Relaxed surfaces of CdSAl4Sb4 (I-4)

Miller indices refer to the conventional cell with roughly a = 9.6 Å, c = 6.1 Å. A slab's termination, or an adsorbate's site, needn't be the most stable one. Unless it was free, the lattice is the bulk crystal's, which may come from another functional.

A (312) slab (20 Al, 5 Cd, 5 S and 20 Sb atoms), relaxed in r2SCAN+rVV10 with the first 10 atoms held:
50
Lattice="7.4211 0 0 2.4725 17.4922 0 0 0 23.2222" pbc="T T F"
Al 7.495 10.537 11.475
Sb 5.025 11.438 11.501
Cd 0 0 11.613
Sb 4.804 0.926 11.591
Al 4.795 3.555 11.627
S 2.473 4.373 11.613
Al 2.484 6.835 11.605
Sb 2.453 14.716 11.624
Sb 7.505 7.904 11.738
Al 5.014 14.058 11.747
Sb 7.575 7.972 6.672
Sb 4.788 11.068 7.049
Sb 9.404 14.752 6.974
Sb 2.405 4.211 7.204
S 4.941 0.855 7.588
Al 2.245 6.832 7.719
Cd 4.476 13.749 7.712
Al 7.145 10.237 7.883
Al 4.658 3.116 8.028
Al 9.397 17.169 7.954
Cd 6.428 7.265 9.185
Sb 1.309 0.927 9.31
Al 3.61 10.575 9.367
Al 8.694 13.871 9.381
Al 6.206 17.455 9.404
Al 1.33 3.55 9.547
Sb 6.249 4.452 9.544
S 8.65 11.342 9.466
Sb 3.713 7.924 9.553
Sb 6.239 14.843 9.562
Sb 8.667 11.424 13.658
S 6.204 14.839 13.719
Sb 1.367 0.934 13.82
Al 1.284 3.597 13.762
Sb 6.172 4.364 13.753
Sb 3.702 7.855 13.785
Al 8.568 14.041 13.834
Al 6.187 6.992 13.853
Al 6.274 17.406 13.883
Cd 3.945 10.656 13.968
Al 7.061 10.199 15.285
Al 4.777 13.678 15.258
Al 1.965 6.748 15.356
Al 9.567 17.258 15.414
Cd 4.45 3.114 15.589
S 7.365 7.908 15.692
Sb 2.475 14.724 16.053
Sb 1.985 4.328 16.218
Sb 4.739 0.414 16.286
Sb 5.094 11.38 16.496

A (120) slab (20 Al, 5 Cd, 5 S and 20 Sb atoms), relaxed in r2SCAN+rVV10:
50
Lattice="6.0601 0 0 0 21.4225 0 0 0 23.2192" pbc="T T F"
Sb 4.455 0.143 6.651
Sb 4.7 12.585 7.012
Sb 4.82 17.365 7.002
Sb 4.546 8.483 7.07
Cd 3.449 15.054 7.63
S 4.487 4.238 7.704
Al 3.329 19.387 7.695
Al 3.425 2.126 7.924
Al 3.3 10.64 7.965
Al 3.478 6.284 8.077
Cd 5.724 21.372 9.2
Al 6.037 8.753 9.284
Al 5.929 12.785 9.339
Sb 1.273 6.443 9.379
S 1.433 10.695 9.442
Sb 1.329 15.001 9.426
Al 5.821 17.143 9.43
Sb 1.397 2.146 9.547
Sb 1.438 19.212 9.539
Al 5.912 4.236 9.56
Sb 4.506 8.758 11.429
Al 2.816 10.814 11.457
Sb 4.41 12.904 11.513
Al 2.954 15.141 11.516
Cd 2.993 6.427 11.61
S 4.407 17.138 11.61
Al 2.954 19.135 11.703
Sb 4.41 21.372 11.706
Al 2.816 2.039 11.762
Sb 4.506 4.095 11.79
Al 5.912 8.618 13.659
Sb 1.397 10.707 13.672
Sb 1.438 15.063 13.68
S 1.433 2.159 13.777
Sb 1.273 6.411 13.84
Al 5.821 17.133 13.789
Sb 1.329 19.275 13.793
Al 5.929 0.068 13.88
Al 6.037 4.1 13.935
Cd 5.724 12.904 14.019
Al 3.478 6.569 15.142
Al 3.3 2.213 15.254
Al 3.425 10.727 15.295
S 4.487 8.615 15.515
Al 3.329 14.889 15.524
Cd 3.449 19.222 15.59
Sb 4.546 4.371 16.15
Sb 4.7 0.268 16.208
Sb 4.82 16.911 16.217
Sb 4.455 12.711 16.568

A (312) slab (40 Al, 10 Cd, 10 S and 40 Sb atoms), relaxed in r2SCAN+rVV10 with the first 40 atoms held:
100
Lattice="7.4211 0 0 -2.4762 34.9845 0 0 0 25.1177" pbc="T T F"
Al 0.074 10.537 11.475
Sb 5.025 11.438 11.501
Al 2.546 28.03 11.475
Sb 0.077 28.931 11.501
Cd 0 0 11.613
Sb 4.804 0.926 11.591
Al 4.795 3.555 11.627
S 2.473 4.373 11.613
Al 2.484 6.835 11.605
Sb 2.453 14.716 11.624
Cd 2.472 17.492 11.613
Sb -0.144 18.418 11.591
Al -0.154 21.047 11.627
S 4.946 21.865 11.613
Al 4.956 24.327 11.605
Sb 4.925 32.208 11.624
Sb 0.083 7.904 11.738
Al 5.014 14.058 11.747
Sb 2.556 25.396 11.738
Al 0.065 31.55 11.747
Al 1.311 3.541 13.617
Sb 6.263 4.442 13.643
Al 3.784 21.033 13.617
Sb 1.314 21.934 13.643
Sb 1.093 11.422 13.734
Al 6.193 17.33 13.747
Sb 3.565 28.914 13.734
Al 1.245 34.822 13.747
Sb 3.69 7.72 13.766
Cd 3.71 10.496 13.756
Al 1.083 14.05 13.769
S 6.183 14.869 13.756
Sb -1.259 25.212 13.766
Cd -1.239 27.988 13.756
Al 3.556 31.543 13.769
S 1.234 32.361 13.756
Sb 1.321 0.907 13.881
Al 6.251 7.061 13.89
Sb 3.793 18.399 13.881
Al 1.302 24.553 13.89
Sb 0.146 7.984 6.687
Sb 4.796 11.077 7.032
Sb 1.994 14.728 6.973
Sb -0.246 28.44 7.042
Sb 4.318 32.277 6.986
Sb 2.389 4.236 7.19
Sb 5.15 22.098 7.455
S 4.909 0.87 7.556
S 0.009 18.301 7.591
Al 2.241 6.854 7.724
Cd 4.484 13.75 7.733
Cd -0.696 31.161 7.687
Al -0.28 10.252 7.895
Al 4.64 3.14 7.998
Al 1.981 17.137 7.977
Al 4.415 34.698 7.954
Al -0.326 20.557 8.11
Sb 5.526 24.986 9.045
Al 1.185 29.278 8.979
Cd 6.41 7.255 9.188
Sb 1.286 0.941 9.307
Sb 3.778 18.432 9.303
Al -1.39 27.634 9.345
Al 3.715 0.004 9.381
Al 3.627 10.602 9.356
Al 1.283 13.866 9.377
Al -1.221 17.459 9.385
Al 3.721 31.364 9.436
Al 1.327 3.567 9.531
Sb 6.237 4.443 9.522
S 1.23 11.346 9.483
Al 3.936 21.068 9.494
S 3.455 28.97 9.496
Sb 1.22 32.327 9.528
Sb 3.709 7.945 9.557
Sb 6.253 14.847 9.581
Sb 1.387 21.846 9.567
Cd 0.682 24.563 9.854
Al 4.681 13.628 15.217
Al -0.498 10.162 15.326
Al -0.259 31.101 15.306
Cd 4.517 3.163 15.45
Al 1.939 6.676 15.367
Al 2.075 17.204 15.394
Al 1.964 27.678 15.379
Al 4.515 34.719 15.404
Cd -0.401 20.497 15.474
S -0.058 7.901 15.755
S 2.412 25.44 15.771
Sb 2.399 14.685 16.023
Sb 4.53 21.936 16.011
Al -0.578 23.372 15.957
Al 4.618 24.748 15.973
Sb 4.84 32.196 16.017
Sb 1.982 4.237 16.119
Sb 4.643 0.468 16.159
Sb -0.301 17.86 16.189
Sb 4.856 11.282 16.368
Sb -0.187 28.647 16.379
Sb -0.876 25.262 17.729

A (100) slab (12 Al, 3 Cd, 3 S and 12 Sb atoms), relaxed in r2SCAN+rVV10:
30
Lattice="6.0601 0 0 0 9.5804 0 0 0 29.9285" pbc="T T F"
Sb 4.437 6.312 7.88
Al 6.036 4.516 8.729
Sb 1.458 2.468 8.813
Al 5.54 7.614 9.827
Cd 2.988 4.679 9.907
S 4.601 0.027 10.403
Al 0.059 1.799 11.009
Sb 1.583 6.811 11.177
Sb 4.654 3.787 12.058
Al 3.217 8.753 12.089
Sb 1.611 1.038 12.987
Al 0.145 5.67 13.119
Al 2.994 3.03 14.001
Sb 4.523 7.474 14.009
Cd 6.05 0 14.964
S 1.547 4.79 14.964
Sb 4.523 2.106 15.92
Al 2.994 6.551 15.928
Al 0.145 3.911 16.81
Sb 1.611 8.542 16.942
Al 3.217 0.828 17.84
Sb 4.654 5.793 17.87
Sb 1.583 2.77 18.751
Al 0.059 7.782 18.919
S 4.601 9.553 19.526
Cd 2.988 4.901 20.021
Al 5.54 1.967 20.101
Sb 1.458 7.112 21.115
Al 6.036 5.064 21.2
Sb 4.437 3.268 22.049

A (112) slab (16 Al, 4 Cd, 4 S and 16 Sb atoms), relaxed in r2SCAN+rVV10 with the first 15 atoms held:
40
Lattice="7.4211 0 0 0 13.5488 0 0 0 24.9195" pbc="T T F"
Sb 5.091 12.817 10.413
Cd 2.474 0 10.982
S 6.185 3.387 10.982
Sb 7.338 7.506 11.418
Al 3.863 4.029 11.489
Sb 1.158 11.392 12.132
Al 4.938 8.249 12.198
Sb 2.494 2.157 12.729
Al 6.11 12.074 12.722
Al 7.354 2.745 13.05
Sb 3.854 6.043 13.179
Cd 1.237 6.774 13.748
S 4.948 10.162 13.748
Sb 6.101 0.731 14.184
Al 2.626 10.804 14.255
Sb 5.259 2.504 7.113
Sb 6.3 5.178 7.322
Al 2.282 11.707 8.037
Al 2.904 2.553 8.234
S 0.14 10.275 8.31
Sb 1.199 0.622 8.466
Cd 4.236 6.505 8.512
Al 5.366 10.733 8.951
Al 6.255 1.49 9.365
Sb 2.309 4.746 9.454
Al 7.158 5.281 9.848
Sb 3.741 8.877 9.878
Al 1.128 9.52 10.251
Sb 7.282 4.546 14.893
Al 3.704 1.556 14.975
Al 4.926 5.426 15.543
Sb 1.091 9.044 15.527
Al 5.844 9.617 15.982
Sb 2.82 12.807 16.055
Al 1.971 4.865 16.313
S 3.773 3.483 16.362
Cd 7.321 12.868 16.378
Al 2.584 7.317 16.796
Sb 5.113 7.42 17.307
Sb 5.059 11.662 17.57

A (120) slab (32 Al, 8 Cd, 8 S and 32 Sb atoms), relaxed in r2SCAN+rVV10 with the first 24 atoms held:
80
Lattice="6.0601 0 0 0 21.4225 0 0 0 29.6459" pbc="T T F"
Sb 4.473 0.012 11.745
Al 2.926 2.138 11.735
Al 5.956 17.143 13.627
Sb 1.443 19.268 13.617
Al 0.104 4.159 13.747
Sb 1.588 15.131 13.74
Al 0.104 0.125 13.756
S 1.515 2.142 13.752
Sb 1.588 10.576 13.764
Cd 0 12.853 13.752
Sb 1.443 6.439 13.887
Al 5.956 8.564 13.877
Al 2.926 2.147 15.769
Sb 4.473 4.273 15.759
Sb 4.618 0.135 15.882
Al 3.134 6.552 15.899
S 4.545 8.569 15.894
Al 3.134 10.586 15.889
Sb 4.618 17.003 15.906
Cd 3.03 19.28 15.894
Sb 4.473 12.865 16.029
Al 2.926 14.991 16.019
Al 5.956 8.574 17.911
Sb 1.443 10.699 17.901
Sb 4.627 0.185 6.661
Sb 4.924 17.355 6.941
Sb 4.806 12.616 6.985
Sb 4.673 8.565 7.17
S 4.558 4.274 7.609
Al 3.483 19.419 7.637
Cd 3.557 15.069 7.678
Al 3.521 2.158 7.894
Al 3.4 10.707 8.024
Al 3.591 6.329 8.072
Sb 1.363 6.471 9.314
Al 6.031 12.802 9.317
Al 6.01 17.162 9.323
Cd 5.819 21.4 9.252
Al 0.096 8.79 9.392
Sb 1.491 2.181 9.524
Al 5.995 4.271 9.455
S 1.545 10.736 9.523
Sb 1.461 15.004 9.514
Sb 1.584 19.255 9.465
Al 2.951 10.775 11.531
Sb 4.498 12.9 11.468
Cd 3.013 6.495 11.594
Sb 4.641 8.743 11.563
Al 3.116 15.173 11.587
S 4.559 17.162 11.558
Al 3.122 19.146 11.609
Sb 4.582 4.185 11.672
Sb 1.552 6.526 17.974
Al 0.092 12.987 18.037
Sb 1.611 1.969 18.083
Cd 6.043 4.217 18.052
S 1.529 14.972 18.088
Al 0.085 16.96 18.059
Al 5.981 21.358 18.115
Sb 1.468 19.234 18.178
Sb 4.521 8.53 20.122
Sb 4.491 17.13 20.132
S 4.575 21.398 20.123
Al 2.965 6.44 20.191
Sb 4.614 12.879 20.181
Al 3.126 1.921 20.254
Sb 4.393 4.241 20.332
Al 2.98 14.972 20.323
Al 3.001 19.331 20.329
Cd 2.789 10.733 20.394
Al 0.37 0.005 21.622
Al 0.561 4.382 21.574
Al 0.491 8.554 21.752
S 1.528 6.438 22.037
Al 0.453 12.714 22.009
Cd 0.527 17.065 21.968
Sb 1.643 2.146 22.476
Sb 1.894 14.779 22.705
Sb 1.776 19.518 22.661
Sb 1.597 10.526 22.985
